Relaxed structures from a DFT study of interstitial H at the Si core of the basal 90° Shockley partial in SiC (P63mc)

They can include metastable forms and reference structures, such as a clean host or a free molecule. Learned potentials proposed many of the starting structures, and made any amorphous part.

The defect in the dipole's cell (C448HSi448, charge -3), relaxed in r2SCAN:
897
Lattice="19.5304 -20.1947 -1.4829 17.7455 20.1947 1.5496 0 0 12.3107" pbc="T T T"
C 7.014 -2.981 -0.081
Si 5.336 -2.252 -0.09
C 19.114 -17.968 0.006
Si 20.909 -17.346 -0.007
C 15.699 -15.422 0.023
C 20.989 -15.449 0.009
Si 17.468 -14.803 0.02
Si 22.781 -14.827 0.007
C 17.503 -12.907 0.028
C 22.817 -12.919 0.026
Si 15.738 -12.28 0.033
Si 21.044 -12.285 0.027
Si 26.389 -12.309 0.044
C 10.428 -10.424 0.032
C 15.737 -10.398 0.041
C 21.053 -10.389 0.039
C 26.4 -10.39 0.047
Si 13.962 -9.785 0.042
Si 19.273 -9.759 0.042
Si 24.621 -9.74 0.043
C 8.648 -7.958 0.008
C 24.617 -7.824 0.049
Si 10.419 -7.362 0.039
C 31.819 -5.314 0.047
Si 6.937 -4.853 -0.029
Si 28.184 -4.545 0.05
C 33.752 -2.812 0.033
C 28.178 -2.574 0.046
Si 31.981 -2.141 0.037
C 13.94 -7.905 0.052
C 19.249 -7.863 0.053
C 29.974 -7.817 0.054
Si 15.694 -7.262 0.057
Si 21.022 -7.227 0.052
Si 26.402 -7.16 0.051
C 10.412 -5.513 0.059
C 15.641 -5.378 0.073
C 20.964 -5.338 0.061
C 26.386 -5.243 0.053
Si 12.138 -4.822 0.078
Si 17.389 -4.728 0.071
Si 22.736 -4.685 0.057
C 12.083 -2.938 0.12
C 17.27 -2.837 0.083
C 22.609 -2.797 0.061
Si 10.321 -2.406 0.147
Si 15.477 -2.219 0.102
Si 20.786 -2.184 0.068
Si 26.208 -2.044 0.053
C 15.246 -0.335 0.125
C 20.544 -0.304 0.07
C 25.794 -0.211 0.057
Si 18.753 0.321 0.083
Si 13.422 0.276 0.178
C 9.905 -0.575 0.434
C 8.307 -0.556 1.105
Si 7.892 -2.387 1.444
C 2.936 -0.317 1.441
Si 4.763 0.294 1.387
C 4.943 2.186 1.447
Si 6.784 2.763 1.446
Si 18.253 -17.333 1.549
C 23.661 -15.469 1.542
Si 7.768 -7.355 1.54
C 7.781 -5.499 1.524
C 4.442 -2.878 1.461
Si 2.719 -2.212 1.471
Si 36.698 0.334 1.55
C 6.822 4.677 1.497
Si 10.429 10.448 1.543
C 15.802 12.309 1.539
C 21.102 12.28 1.539
Si 17.586 12.932 1.536
Si 22.874 12.883 1.539
Si 12.243 12.983 1.538
C 17.65 14.823 1.522
C 22.911 14.76 1.519
Si 14.104 15.489 1.526
Si 19.439 15.452 1.514
C 19.562 17.348 1.489
Si 17.819 17.997 1.5
C 18.335 -15.44 1.556
Si 14.833 -14.784 1.564
Si 20.114 -14.812 1.551
C 14.859 -12.896 1.569
C 20.154 -12.911 1.564
C 25.49 -12.941 1.576
Si 13.09 -12.282 1.572
Si 18.385 -12.284 1.569
Si 23.714 -12.292 1.569
C 13.087 -10.412 1.578
C 18.389 -10.394 1.579
C 23.726 -10.385 1.579
Si 11.312 -9.816 1.573
Si 16.613 -9.767 1.582
Si 21.943 -9.751 1.58
Si 27.292 -9.736 1.589
C 11.301 -7.952 1.579
C 16.586 -7.877 1.594
C 21.928 -7.848 1.589
C 27.298 -7.81 1.59
Si 13.052 -7.303 1.593
Si 18.35 -7.243 1.594
Si 23.708 -7.2 1.589
Si 29.08 -7.153 1.592
C 13.017 -5.429 1.613
C 18.291 -5.356 1.606
C 23.663 -5.306 1.594
C 29.096 -5.223 1.589
Si 9.543 -4.919 1.6
Si 14.749 -4.754 1.616
Si 20.051 -4.711 1.602
Si 25.445 -4.628 1.593
Si 30.93 -4.648 1.586
C 14.648 -2.862 1.64
C 19.923 -2.821 1.608
C 31.015 -2.756 1.579
C 25.341 -2.739 1.594
Si 18.119 -2.201 1.62
Si 34.68 -2.182 1.569
Si 23.477 -2.145 1.599
Si 29.22 -2.019 1.581
C 17.901 -0.317 1.627
C 23.174 -0.278 1.598
C 34.905 -0.29 1.564
C 29.713 -0.181 1.589
Si 21.395 0.334 1.604
Si 31.468 0.384 1.589
C 10.509 2.084 1.642
C 15.93 2.202 1.626
C 21.236 2.229 1.598
C 31.609 2.28 1.576
C 26.437 2.364 1.589
Si 12.299 2.767 1.634
Si 17.694 2.836 1.609
Si 22.984 2.867 1.591
Si 33.373 2.882 1.571
Si 28.173 2.991 1.585
C 12.235 4.673 1.593
C 17.609 4.727 1.589
C 22.916 4.757 1.581
C 28.181 4.854 1.575
Si 8.627 5.286 1.557
Si 14.017 5.331 1.59
Si 19.377 5.362 1.583
Si 24.668 5.411 1.578
Si 29.948 5.438 1.579
C 8.636 7.223 1.552
C 13.99 7.241 1.571
C 19.337 7.257 1.57
C 24.642 7.289 1.573
C 29.954 7.313 1.581
Si 12.202 7.868 1.565
Si 17.558 7.878 1.569
Si 22.871 7.884 1.57
Si 28.178 7.907 1.579
C 12.206 9.782 1.551
C 17.55 9.77 1.555
C 22.857 9.76 1.56
Si 15.776 10.408 1.552
Si 21.091 10.392 1.554
Si 26.397 10.371 1.568
C 9.559 -3.089 1.659
Si 12.865 -2.261 1.667
C 12.576 -0.38 1.744
Si 16.096 0.308 1.652
Si 26.604 0.487 1.702
Si 10.703 0.182 1.879
Si 7.488 0.211 2.754
C 5.617 -0.36 2.898
Si 6.937 -4.853 3.049
C 7.014 -2.981 2.997
Si 5.336 -2.252 2.988
Si 2.079 0.323 2.991
C 7.688 2.107 2.976
C 2.248 2.214 3.01
Si 4.059 2.828 2.995
Si 5.932 5.334 3.038
C 16.907 17.362 3.044
C 19.114 -17.968 3.084
Si 20.909 -17.346 3.071
C 15.694 -15.425 3.1
C 20.989 -15.45 3.087
Si 17.465 -14.805 3.097
Si 22.781 -14.828 3.085
C 17.502 -12.908 3.105
C 22.817 -12.919 3.103
Si 15.736 -12.282 3.11
Si 21.044 -12.286 3.105
Si 26.389 -12.309 3.122
C 10.428 -10.425 3.109
C 15.736 -10.399 3.119
C 21.053 -10.389 3.117
C 26.4 -10.39 3.125
Si 13.961 -9.786 3.119
Si 19.273 -9.76 3.12
Si 24.621 -9.74 3.121
C 8.648 -7.959 3.085
C 13.94 -7.905 3.13
C 19.249 -7.864 3.131
C 24.617 -7.825 3.127
C 29.974 -7.817 3.132
Si 10.419 -7.363 3.117
Si 15.694 -7.262 3.135
Si 21.022 -7.227 3.13
Si 26.401 -7.162 3.129
C 10.412 -5.513 3.137
C 20.964 -5.339 3.138
C 31.818 -5.315 3.126
C 26.384 -5.246 3.13
Si 17.389 -4.728 3.148
Si 22.735 -4.686 3.135
Si 28.182 -4.547 3.127
C 22.607 -2.798 3.138
C 33.751 -2.813 3.111
C 28.173 -2.577 3.123
Si 20.785 -2.183 3.145
Si 31.979 -2.142 3.118
Si 26.199 -2.048 3.14
C 20.543 -0.303 3.145
C 32.283 -0.263 3.12
Si 34.059 0.348 3.108
Si 28.763 0.521 3.088
C 18.593 2.215 3.148
C 34.221 2.24 3.107
C 23.851 2.257 3.131
C 29.01 2.39 3.118
Si 9.54 2.692 3.136
Si 20.349 2.848 3.137
Si 25.572 2.941 3.13
Si 30.763 2.928 3.116
C 9.529 4.628 3.113
C 14.932 4.711 3.133
C 20.27 4.737 3.123
C 25.544 4.817 3.118
C 30.816 4.811 3.115
Si 11.318 5.298 3.124
Si 16.706 5.353 3.126
Si 22.03 5.374 3.119
Si 27.302 5.445 3.117
C 11.309 7.223 3.105
C 16.669 7.252 3.11
C 21.993 7.264 3.11
C 27.294 7.315 3.117
Si 9.529 7.87 3.091
Si 14.883 7.873 3.107
Si 20.22 7.879 3.107
Si 25.52 7.898 3.112
C 9.537 9.794 3.082
C 14.882 9.773 3.093
C 20.207 9.765 3.095
C 25.511 9.764 3.106
Si 13.104 10.421 3.089
Si 18.439 10.402 3.092
Si 23.739 10.378 3.097
C 13.129 12.331 3.078
C 18.46 12.298 3.077
C 23.74 12.254 3.082
Si 14.921 12.947 3.076
Si 20.236 12.917 3.074
C 14.982 14.84 3.066
C 20.293 14.805 3.057
Si 22.074 15.421 3.05
Si 16.783 15.467 3.059
C 15.641 -5.378 3.151
Si 12.138 -4.822 3.156
C 12.083 -2.938 3.197
C 17.27 -2.837 3.16
Si 10.321 -2.406 3.225
Si 15.477 -2.219 3.179
C 15.246 -0.335 3.202
C 25.728 -0.231 3.183
Si 18.752 0.321 3.159
Si 23.993 0.36 3.152
C 13.241 2.169 3.183
Si 15.012 2.817 3.162
Si 13.422 0.276 3.256
C 9.905 -0.575 3.512
C 8.307 -0.556 4.183
C 4.442 -2.878 4.539
Si 7.892 -2.387 4.521
Si 2.72 -2.212 4.549
C 2.937 -0.317 4.519
Si 4.763 0.294 4.465
C 4.943 2.186 4.525
Si 6.784 2.763 4.524
Si 18.249 -17.334 4.625
C 23.661 -15.469 4.62
C 18.333 -15.441 4.633
Si 14.831 -14.785 4.641
Si 20.113 -14.813 4.629
C 14.858 -12.897 4.647
C 20.153 -12.912 4.641
Si 13.09 -12.283 4.649
Si 18.384 -12.285 4.646
Si 23.714 -12.292 4.646
Si 7.768 -7.356 4.618
C 7.781 -5.499 4.602
Si 34.679 -2.183 4.647
C 34.903 -0.291 4.644
C 29.654 -0.183 4.637
Si 36.696 0.334 4.629
Si 31.415 0.38 4.648
Si 33.361 2.876 4.646
C 6.822 4.677 4.575
Si 8.627 5.286 4.635
C 8.636 7.222 4.629
C 13.99 7.241 4.648
C 19.337 7.257 4.648
Si 12.202 7.868 4.642
Si 17.558 7.878 4.646
Si 22.87 7.885 4.647
C 12.206 9.782 4.629
C 17.55 9.77 4.633
C 22.856 9.761 4.637
Si 10.429 10.448 4.621
Si 15.776 10.408 4.63
Si 21.09 10.393 4.632
Si 26.397 10.37 4.645
C 15.802 12.309 4.617
C 21.101 12.28 4.616
Si 17.586 12.932 4.614
Si 22.874 12.883 4.617
Si 12.243 12.983 4.616
C 17.649 14.823 4.6
C 22.911 14.76 4.597
Si 14.104 15.489 4.604
Si 19.439 15.452 4.592
C 19.562 17.348 4.567
Si 17.819 17.997 4.578
C 18.019 19.892 4.567
C 25.49 -12.941 4.654
C 13.087 -10.412 4.655
C 18.389 -10.395 4.657
C 23.726 -10.386 4.657
Si 11.312 -9.816 4.651
Si 16.613 -9.768 4.66
Si 21.943 -9.752 4.658
Si 27.292 -9.737 4.666
C 11.301 -7.952 4.657
C 16.586 -7.877 4.671
C 21.927 -7.849 4.667
C 27.297 -7.811 4.667
Si 13.052 -7.303 4.67
Si 18.35 -7.243 4.672
Si 23.707 -7.202 4.667
Si 29.08 -7.154 4.67
C 13.017 -5.429 4.691
C 18.29 -5.356 4.683
C 23.661 -5.31 4.672
C 29.094 -5.224 4.666
Si 9.543 -4.919 4.677
Si 14.749 -4.754 4.694
Si 20.05 -4.712 4.679
Si 25.443 -4.633 4.671
Si 30.927 -4.647 4.663
C 9.559 -3.089 4.736
C 14.648 -2.862 4.718
C 19.923 -2.821 4.685
C 31.009 -2.756 4.656
C 25.334 -2.749 4.674
Si 12.865 -2.261 4.744
Si 18.118 -2.201 4.697
Si 23.472 -2.146 4.678
Si 29.209 -2.016 4.659
C 17.9 -0.317 4.703
C 23.148 -0.28 4.683
Si 16.096 0.308 4.729
Si 21.382 0.334 4.686
Si 26.63 0.497 4.706
C 10.509 2.084 4.72
C 15.929 2.202 4.703
C 21.232 2.23 4.676
C 31.596 2.273 4.651
C 26.421 2.379 4.668
Si 12.3 2.767 4.711
Si 17.693 2.836 4.686
Si 22.98 2.869 4.669
Si 28.16 2.992 4.659
C 12.235 4.673 4.671
C 17.609 4.727 4.667
C 22.915 4.758 4.659
C 28.178 4.857 4.656
Si 14.018 5.331 4.667
Si 19.377 5.362 4.661
Si 24.666 5.414 4.657
Si 29.945 5.435 4.655
C 24.641 7.292 4.651
C 29.954 7.312 4.659
Si 28.178 7.906 4.657
C 12.576 -0.38 4.822
Si 10.703 0.182 4.956
Si 7.488 0.211 5.832
C 5.617 -0.36 5.976
Si 20.909 -17.346 6.148
Si 6.937 -4.853 6.127
C 7.014 -2.981 6.075
Si 5.336 -2.252 6.065
Si 2.08 0.323 6.068
C 7.688 2.107 6.053
C 2.248 2.214 6.087
Si 4.059 2.828 6.072
Si 5.932 5.334 6.115
C 14.981 14.84 6.144
C 20.293 14.805 6.134
Si 22.074 15.421 6.128
Si 16.783 15.467 6.137
C 16.906 17.362 6.122
C 19.113 -17.968 6.159
C 15.694 -15.426 6.178
C 20.989 -15.45 6.164
Si 17.465 -14.805 6.174
Si 22.781 -14.828 6.162
C 17.501 -12.909 6.183
C 22.817 -12.919 6.181
Si 15.736 -12.282 6.187
Si 21.044 -12.286 6.182
Si 26.389 -12.309 6.199
C 10.428 -10.425 6.187
C 15.736 -10.399 6.196
C 21.053 -10.39 6.194
C 26.4 -10.391 6.203
Si 13.961 -9.786 6.197
Si 19.272 -9.76 6.197
Si 24.62 -9.741 6.199
C 8.648 -7.959 6.163
C 13.94 -7.905 6.208
C 19.248 -7.864 6.208
C 24.616 -7.826 6.205
C 29.973 -7.817 6.21
Si 10.419 -7.363 6.194
Si 15.694 -7.262 6.212
Si 21.021 -7.228 6.208
Si 26.401 -7.164 6.206
C 10.412 -5.513 6.215
C 15.641 -5.378 6.229
C 20.962 -5.339 6.216
C 26.383 -5.25 6.208
C 31.817 -5.315 6.203
Si 12.138 -4.822 6.233
Si 17.389 -4.728 6.226
Si 22.734 -4.687 6.213
Si 28.18 -4.548 6.205
C 17.27 -2.836 6.238
C 22.604 -2.8 6.216
C 33.747 -2.811 6.188
C 28.168 -2.583 6.201
Si 20.782 -2.184 6.223
Si 31.972 -2.14 6.192
Si 26.199 -2.048 6.209
C 20.533 -0.304 6.225
C 32.259 -0.261 6.186
C 25.745 -0.229 6.215
Si 18.747 0.321 6.238
Si 34.044 0.347 6.18
Si 24 0.359 6.216
Si 28.774 0.519 6.185
C 18.591 2.216 6.226
C 34.215 2.239 6.182
C 23.847 2.257 6.208
C 29.007 2.391 6.194
Si 9.541 2.692 6.214
Si 15.013 2.817 6.24
Si 20.348 2.849 6.215
Si 25.565 2.946 6.203
Si 30.758 2.926 6.19
C 9.529 4.628 6.19
C 14.932 4.711 6.211
C 20.269 4.738 6.201
C 25.541 4.822 6.197
C 30.815 4.81 6.192
Si 11.318 5.298 6.201
Si 16.706 5.352 6.203
Si 22.03 5.375 6.197
Si 27.3 5.447 6.195
C 11.31 7.223 6.183
C 16.669 7.252 6.187
C 21.993 7.265 6.188
C 27.293 7.316 6.195
Si 9.529 7.87 6.169
Si 14.883 7.873 6.185
Si 20.22 7.88 6.185
Si 25.52 7.898 6.19
C 9.537 9.794 6.16
C 14.882 9.773 6.171
C 20.207 9.765 6.173
C 25.51 9.765 6.184
Si 13.104 10.421 6.166
Si 18.439 10.402 6.169
Si 23.739 10.379 6.175
C 13.128 12.331 6.156
C 18.46 12.298 6.155
C 23.74 12.254 6.16
Si 14.921 12.947 6.154
Si 20.236 12.917 6.152
C 12.083 -2.938 6.275
Si 10.321 -2.406 6.302
Si 15.477 -2.219 6.257
C 15.247 -0.335 6.28
Si 13.423 0.276 6.334
C 13.241 2.17 6.261
C 9.905 -0.575 6.59
C 8.307 -0.556 7.261
Si 4.763 0.294 7.542
C 4.442 -2.878 7.616
Si 7.892 -2.387 7.599
Si 2.72 -2.212 7.626
C 2.937 -0.318 7.597
C 4.943 2.185 7.602
Si 6.784 2.763 7.601
C 19.563 17.348 7.645
C 18.021 19.891 7.644
Si 18.252 -17.333 7.701
C 23.661 -15.469 7.697
C 18.335 -15.44 7.71
Si 14.832 -14.784 7.718
Si 20.114 -14.812 7.706
C 14.858 -12.897 7.725
C 20.154 -12.912 7.719
C 25.49 -12.941 7.732
Si 13.09 -12.282 7.726
Si 18.385 -12.284 7.723
Si 23.714 -12.292 7.724
C 13.087 -10.412 7.733
C 18.389 -10.394 7.734
C 23.726 -10.386 7.735
Si 11.312 -9.816 7.728
Si 16.613 -9.767 7.737
Si 21.943 -9.752 7.735
Si 27.292 -9.737 7.744
C 11.301 -7.952 7.734
C 16.586 -7.877 7.749
C 21.926 -7.849 7.745
C 27.297 -7.811 7.745
Si 7.768 -7.356 7.696
Si 13.052 -7.303 7.748
Si 18.35 -7.243 7.749
Si 23.707 -7.202 7.745
Si 29.079 -7.154 7.747
C 7.781 -5.499 7.68
C 23.66 -5.31 7.75
C 29.094 -5.224 7.744
Si 25.442 -4.633 7.746
Si 30.927 -4.647 7.741
C 31.009 -2.756 7.734
C 25.333 -2.75 7.746
Si 34.678 -2.183 7.722
Si 29.209 -2.015 7.735
C 23.146 -0.281 7.749
C 34.902 -0.291 7.713
C 29.653 -0.183 7.738
Si 36.695 0.333 7.702
Si 31.413 0.379 7.725
Si 26.627 0.497 7.73
C 31.595 2.273 7.727
C 26.42 2.379 7.738
Si 22.98 2.869 7.746
Si 33.361 2.876 7.722
Si 28.16 2.991 7.732
C 6.822 4.677 7.652
C 12.235 4.673 7.749
C 17.609 4.727 7.745
C 22.914 4.758 7.738
C 28.177 4.857 7.733
Si 8.627 5.286 7.713
Si 14.018 5.331 7.745
Si 19.377 5.362 7.739
Si 24.666 5.414 7.736
Si 29.945 5.435 7.732
C 8.636 7.222 7.707
C 13.99 7.241 7.726
C 19.337 7.257 7.726
C 24.641 7.292 7.73
C 29.954 7.312 7.736
Si 12.202 7.868 7.72
Si 17.558 7.878 7.724
Si 22.87 7.886 7.726
Si 28.178 7.906 7.735
C 12.206 9.781 7.706
C 17.55 9.77 7.711
C 22.856 9.761 7.715
Si 10.428 10.448 7.699
Si 15.776 10.408 7.707
Si 21.09 10.393 7.71
Si 26.397 10.37 7.723
C 15.802 12.309 7.695
C 21.101 12.28 7.694
Si 17.586 12.932 7.692
Si 22.874 12.883 7.694
Si 12.242 12.983 7.693
C 17.649 14.823 7.677
C 22.911 14.76 7.674
Si 14.102 15.49 7.681
Si 19.439 15.452 7.67
Si 17.819 17.997 7.655
C 13.017 -5.429 7.768
C 18.29 -5.356 7.761
Si 9.543 -4.919 7.755
Si 14.749 -4.754 7.772
Si 20.05 -4.711 7.757
C 9.559 -3.089 7.814
C 14.648 -2.862 7.795
C 19.923 -2.821 7.764
Si 12.865 -2.261 7.822
Si 18.118 -2.201 7.776
Si 23.472 -2.146 7.752
C 17.9 -0.317 7.784
Si 16.096 0.308 7.809
Si 21.381 0.334 7.759
C 10.509 2.084 7.798
C 15.93 2.202 7.782
C 21.231 2.23 7.754
Si 12.3 2.767 7.789
Si 17.693 2.836 7.765
C 12.576 -0.38 7.9
Si 10.703 0.182 8.034
Si 7.488 0.211 8.909
Si 5.336 -2.252 9.143
C 5.617 -0.36 9.054
Si 2.079 0.323 9.146
C 7.688 2.107 9.131
Si 4.059 2.828 9.15
C 19.114 -17.968 9.237
Si 20.909 -17.346 9.226
C 20.989 -15.449 9.241
Si 22.781 -14.827 9.24
C 8.648 -7.958 9.241
Si 6.937 -4.853 9.204
C 7.014 -2.981 9.152
C 25.721 -0.232 9.244
C 2.248 2.214 9.164
Si 5.932 5.334 9.193
Si 9.529 7.87 9.247
C 9.537 9.794 9.237
C 14.882 9.773 9.248
Si 13.104 10.421 9.244
Si 18.439 10.402 9.247
C 13.128 12.331 9.234
C 18.46 12.298 9.233
C 23.74 12.254 9.238
Si 14.921 12.947 9.232
Si 20.236 12.917 9.23
C 14.981 14.84 9.221
C 20.293 14.805 9.212
Si 22.074 15.421 9.206
Si 16.782 15.467 9.214
C 16.906 17.362 9.199
C 15.698 -15.422 9.255
Si 17.468 -14.803 9.251
C 17.503 -12.907 9.261
C 22.817 -12.919 9.259
Si 15.738 -12.28 9.264
Si 21.044 -12.285 9.26
Si 26.389 -12.309 9.277
C 10.428 -10.424 9.265
C 15.737 -10.398 9.274
C 21.053 -10.389 9.272
C 26.4 -10.39 9.28
Si 13.962 -9.785 9.274
Si 19.273 -9.76 9.275
Si 24.621 -9.74 9.276
C 13.94 -7.905 9.285
C 19.249 -7.864 9.286
C 24.616 -7.825 9.283
C 29.974 -7.817 9.288
Si 10.419 -7.362 9.272
Si 15.694 -7.262 9.29
Si 21.022 -7.227 9.285
Si 26.401 -7.162 9.284
C 10.412 -5.513 9.292
C 15.641 -5.378 9.306
C 20.964 -5.339 9.294
C 31.818 -5.314 9.28
C 26.384 -5.246 9.285
Si 12.138 -4.822 9.311
Si 17.389 -4.728 9.304
Si 22.735 -4.686 9.29
Si 28.181 -4.546 9.283
C 17.27 -2.837 9.316
C 22.607 -2.798 9.294
C 33.75 -2.813 9.265
C 28.172 -2.576 9.279
Si 15.477 -2.219 9.335
Si 20.785 -2.183 9.302
Si 31.978 -2.142 9.266
Si 26.198 -2.048 9.278
C 20.543 -0.303 9.306
C 32.281 -0.263 9.253
Si 18.752 0.321 9.318
Si 34.058 0.347 9.252
Si 23.989 0.36 9.278
Si 28.755 0.52 9.285
C 13.241 2.17 9.339
C 18.593 2.215 9.305
C 34.22 2.24 9.257
C 23.849 2.257 9.285
C 29.008 2.389 9.27
Si 9.54 2.692 9.292
Si 15.012 2.817 9.318
Si 20.349 2.848 9.293
Si 25.571 2.942 9.276
Si 30.761 2.927 9.265
C 9.529 4.628 9.268
C 14.932 4.711 9.288
C 20.27 4.737 9.28
C 25.543 4.818 9.276
C 30.815 4.81 9.27
Si 11.318 5.298 9.279
Si 16.706 5.353 9.281
Si 22.03 5.375 9.275
Si 27.302 5.445 9.273
C 11.31 7.223 9.261
C 16.669 7.252 9.265
C 21.993 7.264 9.266
C 27.294 7.315 9.274
Si 14.883 7.873 9.263
Si 20.22 7.879 9.263
Si 25.52 7.898 9.269
C 20.207 9.765 9.251
C 25.511 9.764 9.262
Si 23.739 10.378 9.253
C 12.083 -2.938 9.353
Si 10.321 -2.406 9.38
C 15.246 -0.335 9.358
Si 13.422 0.276 9.412
C 9.905 -0.575 9.667
C 8.307 -0.556 10.338
Si 4.763 0.294 10.62
C 4.442 -2.878 10.694
Si 7.892 -2.387 10.677
Si 2.719 -2.212 10.704
C 2.936 -0.317 10.674
Si 26.6 0.486 10.721
C 4.942 2.186 10.68
Si 6.784 2.763 10.679
C 6.822 4.677 10.73
Si 19.439 15.452 10.747
C 19.562 17.348 10.722
Si 17.819 17.997 10.732
C 18.019 19.892 10.72
Si 18.254 -17.332 10.78
C 23.661 -15.469 10.775
C 18.336 -15.439 10.788
Si 14.841 -14.777 10.796
Si 20.115 -14.812 10.784
C 14.861 -12.893 10.803
C 20.154 -12.911 10.797
C 25.49 -12.941 10.809
Si 13.091 -12.282 10.804
Si 18.385 -12.284 10.801
Si 23.714 -12.292 10.802
C 13.088 -10.411 10.811
C 18.389 -10.394 10.812
C 23.726 -10.385 10.812
Si 11.312 -9.816 10.806
Si 16.613 -9.767 10.815
Si 21.943 -9.751 10.813
Si 27.292 -9.736 10.822
C 11.301 -7.951 10.812
C 16.586 -7.877 10.827
C 21.927 -7.848 10.822
C 27.298 -7.81 10.823
Si 7.768 -7.355 10.773
Si 13.052 -7.303 10.825
Si 18.35 -7.243 10.827
Si 23.708 -7.2 10.822
Si 29.08 -7.153 10.825
C 7.781 -5.499 10.757
C 13.017 -5.429 10.846
C 18.291 -5.356 10.839
C 23.663 -5.306 10.828
C 29.096 -5.222 10.822
Si 9.543 -4.919 10.833
Si 14.749 -4.754 10.849
Si 20.051 -4.711 10.835
Si 25.445 -4.628 10.825
Si 30.93 -4.648 10.818
C 19.923 -2.821 10.842
C 31.015 -2.755 10.811
C 25.34 -2.739 10.826
Si 34.68 -2.182 10.8
Si 23.477 -2.145 10.831
Si 29.218 -2.018 10.814
C 23.172 -0.278 10.835
C 34.904 -0.29 10.792
C 29.708 -0.181 10.788
Si 21.394 0.334 10.842
Si 36.697 0.334 10.781
Si 31.465 0.384 10.786
C 21.235 2.229 10.833
C 31.608 2.279 10.802
C 26.436 2.365 10.816
Si 17.694 2.836 10.843
Si 22.983 2.867 10.824
Si 33.373 2.881 10.798
Si 28.172 2.99 10.805
C 12.235 4.673 10.826
C 17.609 4.727 10.823
C 22.916 4.757 10.816
C 28.18 4.853 10.814
Si 8.627 5.286 10.79
Si 14.017 5.331 10.823
Si 19.377 5.362 10.817
Si 24.668 5.411 10.815
Si 29.947 5.438 10.809
C 8.636 7.222 10.785
C 13.99 7.241 10.804
C 19.337 7.257 10.803
C 24.642 7.289 10.808
C 29.954 7.313 10.814
Si 12.202 7.868 10.798
Si 17.558 7.878 10.802
Si 22.871 7.884 10.803
Si 28.178 7.907 10.813
C 12.206 9.782 10.784
C 17.55 9.77 10.788
C 22.857 9.76 10.793
Si 10.429 10.448 10.776
Si 15.776 10.408 10.785
Si 21.091 10.392 10.787
Si 26.397 10.37 10.801
C 15.802 12.309 10.772
C 21.102 12.28 10.772
Si 17.586 12.932 10.769
Si 22.874 12.883 10.772
Si 12.243 12.983 10.771
C 17.649 14.823 10.755
C 22.911 14.76 10.752
Si 14.103 15.489 10.758
C 9.559 -3.089 10.892
C 14.648 -2.862 10.873
Si 12.865 -2.261 10.9
Si 18.119 -2.201 10.854
C 17.901 -0.317 10.861
Si 16.096 0.308 10.886
C 10.509 2.084 10.875
C 15.93 2.202 10.859
Si 12.299 2.767 10.867
C 12.576 -0.38 10.977
Si 10.703 0.182 11.112
Si 7.488 0.211 11.987
C 5.617 -0.36 12.131
Si 2.079 0.323 12.224
C 7.688 2.107 12.209
C 2.248 2.214 12.242
Si 4.059 2.828 12.228
C 32.282 -0.258 12.342
Si 34.061 0.349 12.335
Si 29.068 0.564 12.345
C 34.221 2.242 12.338
C 29.044 2.408 12.349
Si 30.794 2.954 12.345
C 9.529 4.628 12.346
C 30.825 4.824 12.348
Si 5.932 5.334 12.271
C 11.309 7.223 12.338
C 16.669 7.252 12.343
C 21.993 7.264 12.343
Si 9.529 7.87 12.324
Si 14.883 7.873 12.34
Si 20.22 7.879 12.34
Si 25.52 7.898 12.346
C 9.537 9.794 12.315
C 14.882 9.773 12.326
C 20.207 9.765 12.328
C 25.511 9.764 12.34
Si 13.104 10.421 12.322
Si 18.439 10.402 12.325
Si 23.739 10.378 12.33
C 13.129 12.331 12.311
C 18.46 12.298 12.31
C 23.74 12.254 12.315
Si 14.921 12.947 12.309
Si 20.236 12.917 12.308
C 14.982 14.84 12.299
C 20.293 14.805 12.29
Si 22.074 15.421 12.283
Si 16.783 15.467 12.292
C 16.907 17.362 12.277
H 27.66 0.246 12.37
Si 24.029 0.362 12.37
C 13.241 2.169 12.416
C 18.594 2.215 12.382
C 23.855 2.256 12.363
Si 9.54 2.692 12.369
Si 15.012 2.817 12.395
Si 20.35 2.848 12.37
Si 25.577 2.929 12.358
C 14.932 4.711 12.366
C 20.27 4.737 12.357
C 25.547 4.809 12.353
Si 11.318 5.298 12.357
Si 16.706 5.353 12.359
Si 22.03 5.374 12.353
Si 27.301 5.445 12.35
C 27.294 7.315 12.351
C 18.019 19.892 13.799
